Relaxed crystal structures

Mg11Cd4SnTe16 (I-42m), relaxed in HSEsol:
{"group": "I-42m", "cell": {"a": 12.971, "c": 12.949}, "sites": [["Mg", "2a", 0, 0, 0], ["Mg", "4c", 0, 0.5, 0], ["Mg", "16j", 0, 0.2533, 0.2467], ["Cd", "8i", 0.2463, 0.2463, 0.0002], ["Sn", "2b", 0, 0, 0.5], ["Te", "8i", 0.122, 0.122, 0.8727], ["Te", "8i", 0.1347, 0.1347, 0.3635], ["Te", "16j", 0.1224, 0.375, 0.6244]]}

PbMg12Cd3Te16 (I-43m), relaxed in HSEsol:
{"group": "I-43m", "cell": {"a": 12.953}, "sites": [["Pb", "2a", 0, 0, 0], ["Mg", "24g", 0.2466, 0.2466, 0.5001], ["Cd", "6b", 0, 0.5, 0.5], ["Te", "8c", 0.1373, 0.1373, 0.1373], ["Te", "24g", 0.1244, 0.1244, 0.627]]}

BaMg12Cd3Te16 (I-43m), relaxed in HSEsol:
{"group": "I-43m", "cell": {"a": 13.007}, "sites": [["Ba", "2a", 0, 0, 0], ["Mg", "24g", 0.2442, 0.2442, 0.4985], ["Cd", "6b", 0, 0.5, 0.5], ["Te", "8c", 0.3549, 0.3549, 0.3549], ["Te", "24g", 0.1226, 0.1226, 0.3717]]}

Mg11Cd4ZnTe16 (I-42m), relaxed in HSEsol:
{"group": "I-42m", "cell": {"a": 12.836, "c": 12.838}, "sites": [["Mg", "2a", 0, 0, 0], ["Mg", "4c", 0, 0.5, 0], ["Mg", "16j", 0.0005, 0.2482, 0.2519], ["Cd", "8i", 0.248, 0.248, 0.4998], ["Zn", "2b", 0, 0, 0.5], ["Te", "8i", 0.1187, 0.1187, 0.6207], ["Te", "8i", 0.125, 0.125, 0.1254], ["Te", "16j", 0.1233, 0.375, 0.873]]}

Mg12Cd4Te15S (R3m), relaxed in HSEsol:
{"group": "R3m", "cell": {"a": 18.074, "c": 11.063}, "sites": [["Mg", "9b", 0.0751, 0.9249, 0], ["Mg", "9b", 0.2504, 0.7496, 0.3234], ["Mg", "18c", 0.0829, 0.4147, 0.9914], ["Cd", "3a", 0, 0, 0.3076], ["Cd", "9b", 0.166, 0.834, 0.6615], ["Te", "9b", 0.0817, 0.9183, 0.7481], ["Te", "9b", 0.1666, 0.8334, 0.407], ["Te", "9b", 0.2504, 0.7496, 0.0717], ["Te", "18c", 0.0023, 0.2472, 0.0749], ["S", "3a", 0, 0, 0.0728]]}

Mg12Cd4Te15Se (R3m), relaxed in HSEsol:
{"group": "R3m", "cell": {"a": 18.127, "c": 11.097}, "sites": [["Mg", "9b", 0.0782, 0.9218, 0], ["Mg", "9b", 0.2502, 0.7498, 0.3271], ["Mg", "18c", 0.083, 0.4154, 0.9946], ["Cd", "3a", 0, 0, 0.3177], ["Cd", "9b", 0.1662, 0.8338, 0.6635], ["Te", "9b", 0.082, 0.918, 0.749], ["Te", "9b", 0.1666, 0.8334, 0.4099], ["Te", "9b", 0.25, 0.75, 0.0763], ["Te", "18c", 0.0019, 0.2485, 0.0783], ["Se", "3a", 0, 0, 0.0761]]}

Mg11Cd4BeTe16 (I-42m), relaxed in HSEsol:
{"group": "I-42m", "cell": {"a": 12.764, "c": 12.787}, "sites": [["Mg", "2a", 0, 0, 0], ["Mg", "4c", 0, 0.5, 0], ["Mg", "16j", 0.0006, 0.2456, 0.2543], ["Cd", "8i", 0.2451, 0.2451, 0.4998], ["Be", "2b", 0, 0, 0.5], ["Te", "8i", 0.1111, 0.1111, 0.6134], ["Te", "8i", 0.1263, 0.1263, 0.1246], ["Te", "16j", 0.1227, 0.3741, 0.8718]]}

CaMg12Cd3Te16 (I-43m), relaxed in HSEsol:
{"group": "I-43m", "cell": {"a": 12.935}, "sites": [["Ca", "2a", 0, 0, 0], ["Mg", "24g", 0.2472, 0.2472, 0.4991], ["Cd", "6b", 0, 0.5, 0.5], ["Te", "8c", 0.3658, 0.3658, 0.3658], ["Te", "24g", 0.1245, 0.1245, 0.3728]]}

PbMg11Cd4Te16 (I-42m), no spin, relaxed in HSEsol:
{"group": "I-42m", "cell": {"a": 12.981, "c": 12.958}, "sites": [["Mg", "2a", 0, 0, 0], ["Mg", "4c", 0, 0.5, 0], ["Mg", "16j", 0, 0.2536, 0.2463], ["Cd", "8i", 0.246, 0.246, 0.0002], ["Pb", "2b", 0, 0, 0.5], ["Te", "8i", 0.1218, 0.1218, 0.8727], ["Te", "8i", 0.1362, 0.1362, 0.3617], ["Te", "16j", 0.1222, 0.3749, 0.6241]]}
